Relaxed structures: I-43d Sc4C3(110) on Fm-3m PbSe(110)

2 cells of Sc4C3(110) on 3 of PbSe(110), with [001] along [1-1-2]; the film is strained by +4.6% and +4.6% in the plane and −2.4% along its normal. The learned potential PET-MAD placed the film on the substrate, for up to three pairs of terminations. DFT then relaxed up to 6 Å on each side of the interface, with the rest of the substrate held and the rest of the film rigid, and the same atoms of each slab alone.

The interface (54 C, 33 Pb, 72 Sc and 33 Se atoms), relaxed in r2SCAN+rVV10:
192
Lattice="4.3452 6.145 0 -8.6904 6.145 0 0 0 60.48" pbc="T T F"
Se -0.003 2.987 7.644
Se -4.348 9.132 7.644
Se -0.003 9.132 7.644
Pb 0.002 0.197 7.681
Pb -4.344 6.342 7.681
Pb 0.002 6.342 7.681
Pb -2.175 3.083 9.587
Pb 2.17 3.083 9.587
Se -6.516 6.138 9.612
Se -2.171 6.138 9.612
Se 2.174 6.138 9.612
Pb -2.175 9.228 9.587
Pb 0.001 0.026 11.995
Se 0.002 3.039 11.996
Pb -4.344 6.171 11.995
Pb 0.001 6.171 11.995
Se -4.343 9.184 11.996
Se 0.002 9.185 11.996
Pb -2.173 3.072 14.077
Pb 2.173 3.073 14.077
Se -6.518 6.145 14.077
Se -2.173 6.145 14.077
Se 2.173 6.145 14.077
Pb -2.173 9.217 14.077
Pb 0 0 16.25
Se -4.345 3.072 16.25
Se 0 3.072 16.25
Pb -4.345 6.145 16.25
Pb 0 6.145 16.25
Se -4.345 9.217 16.25
Pb -2.173 3.072 18.422
Pb 2.173 3.073 18.422
Se -6.518 6.145 18.422
Se -2.173 6.145 18.422
Se 2.173 6.145 18.422
Pb -2.173 9.217 18.422
Pb 0 0 20.595
Se -4.345 3.072 20.595
Se 0 3.072 20.595
Pb -4.345 6.145 20.595
Pb 0 6.145 20.595
Se -4.345 9.217 20.595
Pb -2.173 3.072 22.768
Pb 2.173 3.073 22.768
Se -6.518 6.145 22.768
Se -2.173 6.145 22.768
Se 2.173 6.145 22.768
Pb -2.173 9.217 22.768
Se -4.188 3.086 24.999
Pb -0.006 6.087 24.996
Pb -4.277 6.152 25.017
Se -4.381 9.209 25.003
Se -0.043 3.036 25.09
Pb 4.277 6.106 25.073
Pb -2.15 9.121 26.932
Pb -2.165 2.926 27.023
Se 2.084 6.145 26.97
Se -2.131 6.218 26.975
Pb -6.517 9.124 27.298
Se -6.598 6.162 27.477
Se -4.108 9.31 29.171
Pb -4.329 5.869 29.545
Se -0.451 9.252 29.792
Pb -0.568 5.5 29.974
Se 0.778 2.751 30.092
Pb 2.783 6.277 30.133
Sc -7.449 5.711 30.165
Sc -2.483 7.867 30.751
C -5.732 6.446 31.403
Sc -5.537 8.707 31.363
C 0.999 6.58 31.539
Sc -2.943 2.669 31.731
C -2.248 5.668 31.807
C -4.437 11.6 31.919
Sc 0.606 3.976 32.624
Sc -5.782 4.169 32.586
C -2.984 8.632 32.654
C -1.04 2.499 33
Sc -3.939 6.608 33.016
Sc -0.699 6.849 32.979
Sc -7.365 6.876 32.973
Sc 2.623 6.501 33.156
C -6.319 8.949 33.537
C -4.188 2.967 33.643
Sc -4.343 10.176 33.675
Sc -2.158 4.223 33.879
C -6.317 5.433 34.355
C 0.202 5.353 34.369
Sc -0.166 2.364 35.113
C -3.02 6.362 35.091
Sc -2.283 8.521 35.085
C 3.448 6.345 35.199
Sc 0.981 7.883 35.444
Sc -5.592 7.817 35.472
Sc -4.575 4.718 35.574
Sc 1.965 4.687 35.614
C -1.935 3.32 36.099
Sc -7.731 5.526 36.128
C -4.107 9.465 36.099
Sc -1.162 5.585 36.183
C 1.379 2.229 36.826
C -0.794 8.374 36.826
Sc -1.21 0.89 37.554
C -5.18 5.605 37.552
C 1.337 5.605 37.552
Sc -3.383 7.036 37.554
Sc -3.044 3.661 38.026
Sc -5.216 9.806 38.026
Sc 0.218 3.658 38.099
Sc -1.955 9.803 38.099
C -1.927 5.612 38.579
Sc -6.636 7.032 38.568
Sc -0.118 7.032 38.568
C -4.1 11.757 38.579
C -1.89 2.223 39.303
C -4.063 8.368 39.303
C 1.312 3.325 40.037
Sc -4.455 5.494 40.041
Sc 2.063 5.494 40.041
C -0.86 9.47 40.037
Sc -1.234 4.693 40.508
Sc -3.406 10.838 40.508
Sc -0.153 1.62 40.579
Sc -2.325 7.765 40.579
Sc -3.374 2.422 41.05
C -6.28 6.393 41.065
C 0.238 6.393 41.065
Sc -5.547 8.567 41.05
C -2.967 5.302 41.791
C 3.551 5.302 41.791
C -0.835 2.533 42.517
Sc -5.555 3.963 42.52
Sc 0.963 3.963 42.52
C -3.008 8.678 42.517
Sc -7.389 6.733 42.991
Sc -0.871 6.733 42.991
Sc -4.128 6.73 43.065
Sc 2.39 6.73 43.065
Sc -2.291 3.959 43.534
C -6.272 8.684 43.544
C 0.246 8.684 43.544
Sc -4.464 10.104 43.534
C -6.236 5.295 44.268
C 0.282 5.296 44.268
Sc -0.11 2.422 45.006
C -3.033 6.398 45.003
C 3.485 6.398 45.003
Sc -2.282 8.567 45.006
Sc -4.498 4.693 45.545
Sc 2.02 4.693 45.545
Sc -5.579 7.766 45.474
Sc 0.939 7.766 45.474
C -1.935 3.32 46.03
Sc -7.719 5.495 46.015
Sc -1.202 5.495 46.015
C -4.107 9.465 46.03
C 1.379 2.229 46.756
C -0.794 8.374 46.756
Sc -1.21 0.89 47.485
C -5.18 5.605 47.483
C 1.337 5.605 47.483
Sc -3.383 7.036 47.485
Sc -3.061 3.586 47.99
Sc 0.25 3.691 48.022
Sc -5.234 9.731 47.99
Sc -1.922 9.836 48.022
C -1.97 5.589 48.489
Sc -6.674 7.014 48.456
Sc -0.156 7.014 48.456
C -4.142 11.734 48.489
C -1.911 2.154 49.358
C -4.084 8.299 49.358
C 1.555 3.292 49.777
C -0.617 9.437 49.777
Sc -4.358 5.564 49.851
Sc 2.16 5.564 49.851
Sc 0.032 1.711 50.488
Sc -1.384 4.632 50.455
Sc -2.14 7.856 50.488
Sc -3.557 10.777 50.455
C -6.437 6.217 51.137
C 0.081 6.217 51.137
Sc -5.616 8.348 51.053
Sc 0.902 8.348 51.053
C -3.075 5.27 51.692
C 3.443 5.27 51.692
Sc -5.222 4.394 52.153
Sc 1.296 4.394 52.153
C 0.431 2.457 52.458
C -1.741 8.602 52.458
Sc -8.062 6.516 52.845
Sc -1.544 6.516 52.845

The strained slab of I-43d Sc4C3(110) alone (54 C and 72 Sc atoms), relaxed in r2SCAN+rVV10:
126
Lattice="4.3452 6.145 0 -8.6904 6.145 0 0 0 35.84" pbc="T T F"
Sc -7.32 6.042 6.626
Sc -3.554 6.545 7.116
C -5.677 6.996 7.543
Sc -4.832 9.176 7.995
Sc -3.041 2.605 8.164
C 0.936 6.524 8.158
C -3.94 11.404 8.265
C -3.455 4.927 8.45
C -2.887 8.253 8.619
Sc -5.716 4.201 8.934
Sc 0.675 4.257 8.925
Sc 2.917 6.528 9.062
C -0.953 2.583 9.163
Sc -0.844 6.963 9.287
Sc -7.189 7.131 9.298
Sc -4.153 6.715 9.713
C -6.141 9.184 9.924
Sc -2.196 4.227 10.219
C -0.108 8.903 10.178
Sc -4.273 10.5 10.415
C -6.157 5.696 10.711
C -0.013 5.166 10.769
Sc -0.194 2.46 11.408
C 3.547 6.324 11.376
Sc -2.171 8.493 11.489
C -3.038 6.407 11.578
Sc 0.971 7.855 11.773
Sc 1.897 4.767 11.906
Sc -5.568 7.936 11.894
Sc -4.564 4.731 11.982
C -1.926 3.349 12.478
C -4.099 9.494 12.478
Sc -1.191 5.572 12.571
Sc -7.619 5.718 12.559
C 1.387 2.258 13.204
C -0.785 8.403 13.204
Sc -1.201 0.919 13.933
C -5.172 5.634 13.931
C 1.346 5.634 13.931
Sc -3.374 7.064 13.933
Sc -3.035 3.69 14.405
Sc -5.208 9.835 14.405
Sc 0.226 3.687 14.478
Sc -1.946 9.832 14.478
Sc -6.628 7.061 14.947
Sc -0.11 7.061 14.947
C -1.918 5.641 14.957
C -4.091 11.786 14.957
C -1.882 2.252 15.682
C -4.054 8.397 15.682
C 1.321 3.354 16.416
Sc -4.446 5.523 16.419
Sc 2.072 5.523 16.419
C -0.852 9.499 16.416
Sc -1.225 4.722 16.887
Sc -3.398 10.867 16.887
Sc -0.144 1.649 16.958
Sc -2.317 7.794 16.958
Sc -3.366 2.451 17.429
C -6.271 6.421 17.444
C 0.246 6.421 17.444
Sc -5.538 8.596 17.429
C -2.958 5.331 18.17
C 3.56 5.331 18.17
C -0.827 2.562 18.896
Sc -5.546 3.992 18.898
Sc 0.971 3.992 18.898
C -2.999 8.707 18.896
Sc -7.381 6.762 19.37
Sc -4.119 6.759 19.443
Sc -0.863 6.762 19.37
Sc 2.399 6.759 19.443
Sc -2.282 3.988 19.912
C -6.264 8.713 19.923
C 0.254 8.713 19.923
Sc -4.455 10.133 19.912
C -6.227 5.324 20.647
C 0.291 5.324 20.647
Sc -0.101 2.451 21.385
C -3.024 6.427 21.382
C 3.494 6.427 21.382
Sc -2.273 8.596 21.385
Sc -4.489 4.721 21.923
Sc 2.029 4.722 21.923
Sc -5.57 7.794 21.853
Sc 0.947 7.794 21.853
C -1.926 3.349 22.409
Sc -7.711 5.523 22.394
Sc -1.193 5.523 22.394
C -4.099 9.494 22.409
C 1.387 2.258 23.135
C -0.785 8.403 23.135
Sc -1.201 0.919 23.864
C -5.172 5.634 23.862
C 1.346 5.634 23.862
Sc -3.374 7.064 23.864
Sc -3.053 3.615 24.368
Sc 0.259 3.72 24.401
Sc -5.225 9.76 24.368
Sc -1.914 9.865 24.401
Sc -6.665 7.043 24.835
Sc -0.147 7.043 24.835
C -1.961 5.618 24.867
C -4.134 11.763 24.867
C -1.903 2.182 25.737
C -4.075 8.327 25.737
C 1.564 3.321 26.156
Sc -4.349 5.593 26.23
Sc 2.169 5.593 26.23
C -0.609 9.466 26.156
Sc -1.375 4.661 26.834
Sc -3.548 10.806 26.834
Sc 0.041 1.74 26.867
Sc -2.132 7.885 26.867
Sc -5.607 8.377 27.431
Sc 0.911 8.377 27.431
C -6.428 6.246 27.516
C 0.089 6.246 27.516
C -3.067 5.299 28.071
C 3.451 5.299 28.071
Sc -5.214 4.423 28.532
Sc 1.304 4.423 28.532
C 0.44 2.486 28.837
C -1.733 8.631 28.837
Sc -8.053 6.545 29.224
Sc -1.535 6.545 29.224

The interface (54 C, 33 Pb, 72 Sc and 33 Se atoms), relaxed in r2SCAN+rVV10:
192
Lattice="4.3452 6.145 0 -8.6904 6.145 0 0 0 60.48" pbc="T T F"
Pb 0.002 0.197 7.304
Se -0.003 2.987 7.266
Pb -4.344 6.342 7.304
Pb 0.002 6.342 7.304
Se -4.348 9.132 7.266
Se -0.003 9.132 7.266
Pb -2.175 3.083 9.21
Pb 2.17 3.083 9.21
Se -6.516 6.138 9.234
Se -2.171 6.138 9.234
Se 2.174 6.138 9.234
Pb -2.175 9.228 9.21
Pb 0.001 0.026 11.617
Se 0.002 3.039 11.618
Pb -4.344 6.171 11.617
Pb 0.001 6.171 11.617
Se -4.343 9.184 11.618
Se 0.002 9.185 11.618
Pb -2.173 3.072 13.7
Pb 2.173 3.073 13.7
Se -6.518 6.145 13.7
Se -2.173 6.145 13.7
Se 2.173 6.145 13.7
Pb -2.173 9.217 13.7
Pb 0 0 15.872
Se -4.345 3.072 15.872
Se 0 3.072 15.872
Pb -4.345 6.145 15.872
Pb 0 6.145 15.872
Se -4.345 9.217 15.872
Pb -2.173 3.072 18.045
Pb 2.173 3.073 18.045
Se -6.518 6.145 18.045
Se -2.173 6.145 18.045
Se 2.173 6.145 18.045
Pb -2.173 9.217 18.045
Pb 0 0 20.218
Se -4.345 3.072 20.218
Se 0 3.072 20.218
Pb -4.345 6.145 20.218
Pb 0 6.145 20.218
Se -4.345 9.217 20.218
Pb -2.173 3.072 22.39
Pb 2.173 3.073 22.39
Se -6.518 6.145 22.39
Se -2.173 6.145 22.39
Se 2.173 6.145 22.39
Pb -2.173 9.217 22.39
Se -4.251 3.045 24.609
Se -0.065 3.059 24.61
Pb -4.378 6.168 24.589
Se -4.351 9.188 24.563
Pb 4.268 6.132 24.722
Pb 0.101 6.152 24.7
Pb -2.16 9.299 26.595
Pb -2.183 3.017 26.651
Pb 2.085 3.127 26.66
Se -6.542 6.108 26.653
Se -2.148 6.074 26.904
Se 2.175 6.126 26.867
Se -4.329 9.252 28.703
Pb -4.292 6.381 28.816
Se -0.165 8.78 29.012
Se 0.413 2.9 29.224
Pb -0.789 5.935 29.804
Pb -7.633 6.359 29.955
Sc -1.814 1.763 30.144
Sc -2.719 8.727 30.7
Sc 2.746 3.954 30.897
Sc -3.8 4.159 30.997
C 3.472 6.148 31.139
C -2.79 6.416 31.073
C -2.267 2.932 31.875
C -4.313 9.159 32.118
C -5.463 4.073 32.547
Sc -4.727 6.424 32.645
C 1.168 4.114 32.69
Sc 1.845 6.222 32.76
Sc -0.348 2.458 32.96
Sc -1.504 5.489 32.984
Sc -3.678 11.466 32.969
Sc -2.57 8.539 33.403
Sc -3.717 2.971 33.654
C -6.522 6.987 33.785
Sc -5.904 9.211 33.752
C 0.009 6.968 33.857
C -3.172 6.185 34.335
C 3.41 6.077 34.389
C -1.168 3.278 34.985
Sc 0.601 4.71 35.088
Sc -5.877 4.759 35.112
C -3.277 9.421 35.226
Sc -7.744 7.424 35.551
Sc -1.176 7.426 35.647
Sc 2.14 7.456 35.63
Sc -4.429 7.466 35.691
Sc -2.606 4.676 36.05
C -4.399 3.275 36.134
C 2.119 3.275 36.134
Sc -4.768 10.838 36.13
C -6.532 6.036 36.861
C -0.014 6.036 36.861
C -1.163 0.977 37.587
Sc -0.414 3.149 37.589
C -3.335 7.122 37.587
Sc -2.586 9.294 37.589
Sc -4.798 5.417 38.134
Sc 1.72 5.417 38.134
Sc -5.881 8.488 38.061
Sc 0.637 8.488 38.061
C -2.241 4.047 38.614
Sc -8.023 6.225 38.603
Sc -1.505 6.225 38.603
C -4.414 10.192 38.614
C 1.07 2.952 39.338
C -1.103 9.097 39.338
Sc -1.509 1.624 40.076
C -5.476 6.338 40.072
C 1.041 6.338 40.072
Sc -3.682 7.769 40.076
Sc -3.338 4.394 40.543
Sc -5.511 10.539 40.543
Sc -0.078 4.389 40.614
Sc -2.251 10.534 40.614
C -0.054 0.203 41.1
C -2.226 6.348 41.1
Sc -6.939 7.764 41.085
Sc -0.421 7.764 41.085
C -2.187 2.963 41.826
C -4.359 9.108 41.826
C -5.508 4.05 42.552
C 1.01 4.05 42.552
Sc -4.759 6.221 42.555
Sc 1.759 6.222 42.555
Sc -1.536 5.416 43.026
Sc -3.708 11.561 43.026
Sc -0.453 2.345 43.1
Sc -2.625 8.49 43.1
Sc -3.678 3.153 43.569
C -6.586 7.119 43.579
C -0.068 7.119 43.579
Sc -5.85 9.298 43.569
C -3.276 6.024 44.303
C 3.242 6.024 44.303
C -1.131 3.266 45.038
Sc -5.854 4.697 45.041
Sc 0.663 4.697 45.041
C -3.304 9.411 45.038
Sc -7.683 7.466 45.509
Sc -1.166 7.466 45.509
Sc -4.423 7.462 45.58
Sc 2.094 7.462 45.58
C -4.399 3.275 46.065
C 2.119 3.275 46.065
Sc -2.593 4.691 46.05
Sc -4.766 10.836 46.05
C -6.532 6.036 46.791
C -0.014 6.036 46.791
C -1.163 0.977 47.518
Sc -0.414 3.149 47.52
C -3.335 7.122 47.518
Sc -2.586 9.294 47.52
Sc -4.812 5.346 48.035
Sc 1.706 5.347 48.035
Sc -5.886 8.5 47.969
Sc 0.632 8.5 47.969
C -2.256 4.072 48.507
Sc -7.965 6.198 48.542
Sc -1.447 6.198 48.542
C -4.428 10.217 48.507
C 1.134 3.114 49.221
C -1.038 9.259 49.221
C -5.596 6.314 49.825
C 0.922 6.314 49.825
Sc -1.631 1.52 49.938
Sc -3.804 7.665 49.938
Sc -3.269 4.492 50.438
Sc -5.442 10.637 50.438
Sc -0.008 4.434 50.765
Sc -2.181 10.579 50.765
Sc -6.86 7.831 50.904
Sc -0.342 7.831 50.904
C -0.061 0.349 51.021
C -2.234 6.495 51.021
C -2.279 2.886 51.71
C -4.452 9.031 51.71
C 1.091 3.254 52.346
C -1.082 9.399 52.346
Sc -0.553 1.853 52.667
Sc -2.726 7.998 52.667
Sc -3.604 3.608 53.204
Sc -5.777 9.754 53.204

The strained slab of I-43d Sc4C3(110) alone (54 C and 72 Sc atoms), relaxed in r2SCAN+rVV10:
126
Lattice="4.3452 6.145 0 -8.6904 6.145 0 0 0 35.84" pbc="T T F"
Sc -1.014 1.836 6.542
Sc -3.183 7.983 6.544
Sc -3.7 4.116 7.107
Sc 2.817 4.115 7.107
C -2.921 6.128 7.379
C 3.596 6.127 7.379
C -2.207 2.753 8.007
C -4.379 8.898 8.008
C -5.326 4.086 8.691
C 1.192 4.086 8.692
Sc -4.667 6.342 8.825
Sc 1.851 6.341 8.825
Sc -1.455 5.507 9.001
Sc -3.628 11.651 9.001
Sc -0.336 2.441 9.303
Sc -2.509 8.586 9.304
Sc -3.699 3 9.814
Sc -5.871 9.145 9.815
C -6.495 6.993 9.951
C 0.023 6.994 9.952
C -3.09 6.172 10.495
C 3.428 6.172 10.495
C -1.108 3.289 11.189
Sc -5.886 4.764 11.212
Sc 0.632 4.764 11.212
C -3.28 9.434 11.189
Sc -7.707 7.437 11.714
Sc -1.189 7.437 11.714
Sc -4.373 7.471 11.764
Sc 2.144 7.471 11.764
C -4.377 3.291 12.24
C 2.141 3.291 12.24
Sc -2.579 4.706 12.174
Sc -4.751 10.851 12.174
C -6.509 6.052 12.966
C 0.008 6.052 12.966
C -1.14 0.993 13.693
Sc -0.391 3.165 13.695
C -3.313 7.138 13.693
Sc -2.564 9.31 13.695
Sc -4.776 5.433 14.24
Sc 1.742 5.433 14.24
Sc -5.858 8.504 14.166
Sc 0.659 8.504 14.166
C -2.219 4.062 14.719
Sc -8 6.241 14.709
Sc -1.483 6.241 14.709
C -4.391 10.208 14.719
C 1.092 2.967 15.443
C -1.081 9.112 15.443
Sc -1.487 1.64 16.181
C -5.454 6.354 16.178
C 1.064 6.354 16.178
Sc -3.659 7.785 16.181
Sc -3.316 4.41 16.649
Sc -5.488 10.555 16.649
Sc -0.056 4.405 16.72
Sc -2.228 10.55 16.72
C -0.031 0.219 17.205
C -2.204 6.364 17.205
Sc -6.916 7.78 17.191
Sc -0.398 7.78 17.191
C -2.164 2.979 17.931
C -4.337 9.124 17.931
C -5.485 4.065 18.658
C 1.032 4.066 18.658
Sc -4.736 6.237 18.66
Sc 1.781 6.237 18.66
Sc -1.513 5.432 19.132
Sc -3.686 11.577 19.132
Sc -0.43 2.361 19.205
Sc -2.603 8.506 19.205
Sc -3.655 3.168 19.674
C -6.564 7.135 19.685
C -0.046 7.135 19.685
Sc -5.828 9.313 19.674
C -3.253 6.04 20.409
C 3.265 6.04 20.409
C -1.109 3.282 21.143
Sc -5.832 4.713 21.147
Sc 0.686 4.713 21.147
C -3.281 9.427 21.143
Sc -7.661 7.482 21.614
Sc -1.143 7.482 21.614
Sc -4.401 7.477 21.685
Sc 2.117 7.477 21.685
C -4.377 3.291 22.171
C 2.141 3.291 22.171
Sc -2.571 4.707 22.156
Sc -4.744 10.852 22.156
C -6.509 6.052 22.897
C 0.008 6.052 22.897
C -1.14 0.993 23.623
Sc -0.391 3.165 23.626
C -3.313 7.138 23.623
Sc -2.564 9.31 23.626
Sc -4.79 5.362 24.141
Sc 1.728 5.362 24.141
Sc -5.863 8.515 24.075
Sc 0.654 8.515 24.075
C -2.233 4.088 24.612
Sc -7.942 6.214 24.647
Sc -1.425 6.214 24.647
C -4.406 10.233 24.612
C 1.157 3.13 25.327
C -1.016 9.275 25.327
C -5.574 6.329 25.931
C 0.944 6.329 25.931
Sc -1.609 1.536 26.044
Sc -3.782 7.681 26.044
Sc -3.247 4.508 26.544
Sc -5.419 10.653 26.544
Sc 0.014 4.45 26.87
Sc -2.159 10.595 26.87
Sc -6.838 7.847 27.009
Sc -0.32 7.847 27.009
C -0.039 0.365 27.126
C -2.211 6.51 27.126
C -2.257 2.902 27.815
C -4.429 9.047 27.815
C 1.113 3.27 28.452
C -1.059 9.415 28.452
Sc -0.531 1.869 28.772
Sc -2.703 8.014 28.772
Sc -3.582 3.624 29.309
Sc -5.755 9.769 29.309
